Relaxed crystal structures

KCuCdTe2 (Pnma), relaxed in HSE06:
{"group": "Pnma", "cell": {"a": 11.194, "b": 4.559, "c": 11.833}, "sites": [["K", "4c", 0.2309, 0.25, 0.3294], ["Cu", "4c", 0.0566, 0.25, 0.6156], ["Cd", "4c", 0.1117, 0.25, 0.0533], ["Te", "4c", 0.4912, 0.25, 0.6674], ["Te", "4c", 0.3605, 0.25, 0.0436]]}

Cu6Cd3Sb4S12 (R3), relaxed in HSE06:
{"group": "R3", "cell": {"a": 14.07, "c": 9.657}, "sites": [["Sb", "3a", 0, 0, 0.235], ["Sb", "9b", 0.8314, 0.374, 0.2756], ["Cu", "9b", 0.0732, 0.2937, 0.2485], ["Cu", "9b", 0.9128, 0.6889, 0.258], ["Cd", "9b", 0.15, 0.6079, 0.2653], ["S", "9b", 0.0745, 0.3135, 0.0097], ["S", "9b", 0.9332, 0.7037, 0.0142], ["S", "9b", 0.1567, 0.6217, 1.0048], ["S", "9b", 0.8676, 0.3963, 1.0211]]}

Cu9Cd3SnSb3S13 (R3), relaxed in HSE06:
{"group": "R3", "cell": {"a": 15.078, "c": 9.218}, "sites": [["Cd", "9b", 0.998, 0.7523, 0.5], ["Cu", "9b", 0.0044, 0.2561, 0.5088], ["Cu", "9b", 0.8578, 0.9213, 0.1544], ["Cu", "9b", 0.1161, 0.0542, 0.8135], ["Sn", "3a", 0, 0, 0.5459], ["Sb", "9b", 0.651, 0.813, 0.8289], ["S", "9b", 0.0703, 0.161, 0.3997], ["S", "9b", 0.1448, 0.3117, 0.0895], ["S", "9b", 0.7707, 0.7596, 0.7606], ["S", "9b", 0.003, 0.7721, 0.777], ["S", "3a", 0, 0, 0.0152]]}

Cu9Cd3SnSb3Se13 (R3), relaxed in HSE06:
{"group": "R3", "cell": {"a": 15.777, "c": 9.634}, "sites": [["Cd", "9b", 0.9978, 0.752, 0.5], ["Cu", "9b", 0.0058, 0.2571, 0.5085], ["Cu", "9b", 0.8568, 0.9236, 0.1525], ["Cu", "9b", 0.1089, 0.0492, 0.8022], ["Sn", "3a", 0, 0, 0.547], ["Sb", "9b", 0.6511, 0.8152, 0.8262], ["Se", "9b", 0.071, 0.1616, 0.3989], ["Se", "9b", 0.1449, 0.3129, 0.0903], ["Se", "9b", 0.772, 0.7604, 0.7588], ["Se", "9b", -0.0001, 0.7719, 0.7765], ["Se", "3a", 0, 0, 0.0151]]}

Bi3Cu9Cd3SnS13 (R3), relaxed in HSE06:
{"group": "R3", "cell": {"a": 15.119, "c": 9.269}, "sites": [["Cd", "9b", 0.9977, 0.7519, 0.5], ["Cu", "9b", 0.0043, 0.2551, 0.5092], ["Cu", "9b", 0.8581, 0.9249, 0.1537], ["Cu", "9b", 0.1155, 0.0549, 0.8084], ["Sn", "3a", 0, 0, 0.5437], ["Bi", "9b", 0.6441, 0.8071, 0.8238], ["S", "9b", 0.0707, 0.1603, 0.3984], ["S", "9b", 0.1448, 0.3118, 0.0919], ["S", "9b", 0.773, 0.7573, 0.7585], ["S", "9b", 0.0019, 0.7706, 0.774], ["S", "3a", 0, 0, 0.0138]]}

Cu9Cd3GeSb3S13 (R3), relaxed in HSE06:
{"group": "R3", "cell": {"a": 14.989, "c": 9.187}, "sites": [["Cd", "9b", 0.9987, 0.7549, 0.5], ["Cu", "9b", 0.004, 0.2539, 0.5086], ["Cu", "9b", 0.8609, 0.9225, 0.1568], ["Cu", "9b", 0.1168, 0.0546, 0.8103], ["Ge", "3a", 0, 0, 0.5366], ["Sb", "9b", 0.6502, 0.8127, 0.8311], ["S", "9b", 0.0655, 0.1529, 0.4035], ["S", "9b", 0.1445, 0.3099, 0.0917], ["S", "9b", 0.7699, 0.7584, 0.7607], ["S", "9b", 0.0026, 0.7715, 0.777], ["S", "3a", 0, 0, 0.0088]]}

PbCu9Cd3Sb3S13 (R3), relaxed in HSE06:
{"group": "R3", "cell": {"a": 15.184, "c": 9.197}, "sites": [["Cd", "9b", 0.9981, 0.7542, 0.5], ["Cu", "9b", 0.0009, 0.2528, 0.5109], ["Cu", "9b", 0.859, 0.9201, 0.1554], ["Cu", "9b", 0.1462, 0.0676, 0.8727], ["Pb", "3a", 0, 0, 0.5647], ["Sb", "9b", 0.651, 0.8143, 0.8318], ["S", "9b", 0.071, 0.1642, 0.3995], ["S", "9b", 0.1457, 0.3112, 0.0915], ["S", "9b", 0.7671, 0.7566, 0.7668], ["S", "9b", 0.0024, 0.7703, 0.7807], ["S", "3a", 0, 0, 0.0093]]}

Cu9Cd3SnAs3S13 (R3), relaxed in r2SCAN:
{"group": "R3", "cell": {"a": 14.832, "c": 9.029}, "sites": [["Cd", "9b", 0.9947, 0.7494, 0.5], ["Cu", "9b", 0.0045, 0.2596, 0.5078], ["Cu", "9b", 0.8559, 0.9181, 0.1535], ["Cu", "9b", 0.1147, 0.0536, 0.8101], ["Sn", "3a", 0, 0, 0.5492], ["As", "9b", 0.66, 0.8189, 0.8304], ["S", "9b", 0.0703, 0.164, 0.3981], ["S", "9b", 0.14, 0.3099, 0.0815], ["S", "9b", 0.7689, 0.763, 0.7606], ["S", "9b", 0.0054, 0.7757, 0.7835], ["S", "3a", 0, 0, 0.0193]]}

Cu9Cd3GeSb3Se13 (R3), relaxed in r2SCAN:
{"group": "R3", "cell": {"a": 15.559, "c": 9.524}, "sites": [["Cd", "9b", 0.9965, 0.7532, 0.5], ["Cu", "9b", 0.0051, 0.2565, 0.5059], ["Cu", "9b", 0.8626, 0.9237, 0.1557], ["Cu", "9b", 0.1055, 0.0476, 0.7785], ["Ge", "3a", 0, 0, 0.5428], ["Sb", "9b", 0.6475, 0.8138, 0.8255], ["Se", "9b", 0.0656, 0.1552, 0.4017], ["Se", "9b", 0.1415, 0.3088, 0.0926], ["Se", "9b", 0.7717, 0.7591, 0.7551], ["Se", "9b", -0.0023, 0.7719, 0.7787], ["Se", "3a", 0, 0, 0.0049]]}

Cu9Cd3SnSb3Se12S (R3), relaxed in HSE06:
{"group": "R3", "cell": {"a": 15.715, "c": 9.561}, "sites": [["Cd", "9b", 0.997, 0.7523, 0.5], ["Cu", "9b", 0.0041, 0.256, 0.508], ["Cu", "9b", 0.866, 0.9285, 0.1494], ["Cu", "9b", 0.11, 0.0495, 0.8153], ["Sn", "3a", 0, 0, 0.5522], ["Sb", "9b", 0.6508, 0.8152, 0.8286], ["Se", "9b", 0.0701, 0.1604, 0.3978], ["Se", "9b", 0.1432, 0.3086, 0.0926], ["Se", "9b", 0.7722, 0.7604, 0.7606], ["Se", "9b", -0.0005, 0.7718, 0.7783], ["S", "3a", 0, 0, 0.0111]]}

Cu9Cd3SnSb3S13 (R3c), relaxed in HSE06:
{"group": "R3c", "cell": {"a": 15.076, "c": 18.443}, "sites": [["Cd", "18b", -0.0007, 0.2485, 0.251], ["Cu", "18b", 0.9978, 0.7467, 0.2512], ["Cu", "18b", 0.1426, 0.0713, 0.0762], ["Cu", "18b", 0.8839, 0.9424, 0.9061], ["Sn", "6a", 0, 0, 0.2718], ["Sb", "18b", 0.3488, 0.1737, 0.914], ["S", "18b", 0.9288, 0.8391, 0.1986], ["S", "18b", 0.8351, 0.6883, 0.0439], ["S", "18b", 0.2317, 0.2376, 0.8892], ["S", "18b", 0.0016, 0.2301, 0.8777], ["S", "6a", 0, 0, 0.0067]]}

Cu9Cd3SnSb3S13 (P1), relaxed in HSE06:
{"group": "P1", "cell": {"a": 9.251, "b": 9.23, "c": 9.228, "alpha": 110.39, "beta": 109.41, "gamma": 108.65}, "sites": [["Cd", "1a", 0.503, 0.253, 0.753], ["Cd", "1a", 0.5087, 0.7708, 0.2665], ["Cd", "1a", 0.7702, 0.5131, 0.2776], ["Cu", "1a", 0.2549, 0.7576, 0.5148], ["Cu", "1a", 0.2491, 0.5164, 0.7575], ["Cu", "1a", 0.7637, 0.2682, 0.5216], ["Cu", "1a", 0.0217, 0.236, 0.2458], ["Cu", "1a", 0.2291, 0.0202, 0.2349], ["Cu", "1a", 0.2198, 0.2309, 0.0127], ["Cu", "1a", 0.9617, 0.7749, 0.7802], ["Cu", "1a", 0.7599, 0.9316, 0.7609], ["Cu", "1a", 0.7583, 0.7626, 0.9308], ["Sn", "1a", 0.5375, 0.5549, 0.5605], ["Sb", "1a", 0.4807, 0.005, 0.0099], ["Sb", "1a", 0.0134, 0.4884, 0.0055], ["Sb", "1a", 0.0088, 0.0206, 0.4928], ["S", "1a", 0.4779, 0.4821, 0.2484], ["S", "1a", 0.4923, 0.248, 0.4783], ["S", "1a", 0.2365, 0.4945, 0.4952], ["S", "1a", 0.2446, 0.2684, 0.7881], ["S", "1a", 0.2386, 0.7856, 0.2629], ["S", "1a", 0.7783, 0.2366, 0.2602], ["S", "1a", 0.5304, 0.7589, -0.005], ["S", "1a", 0.0066, 0.5405, 0.7655], ["S", "1a", 0.7773, 0.028, 0.561], ["S", "1a", 0.7757, 0.5517, 0.0132], ["S", "1a", 0.0272, 0.7912, 0.5618], ["S", "1a", 0.5333, -0.0063, 0.7655], ["S", "1a", 0.019, 0.0249, 0.0255]]}
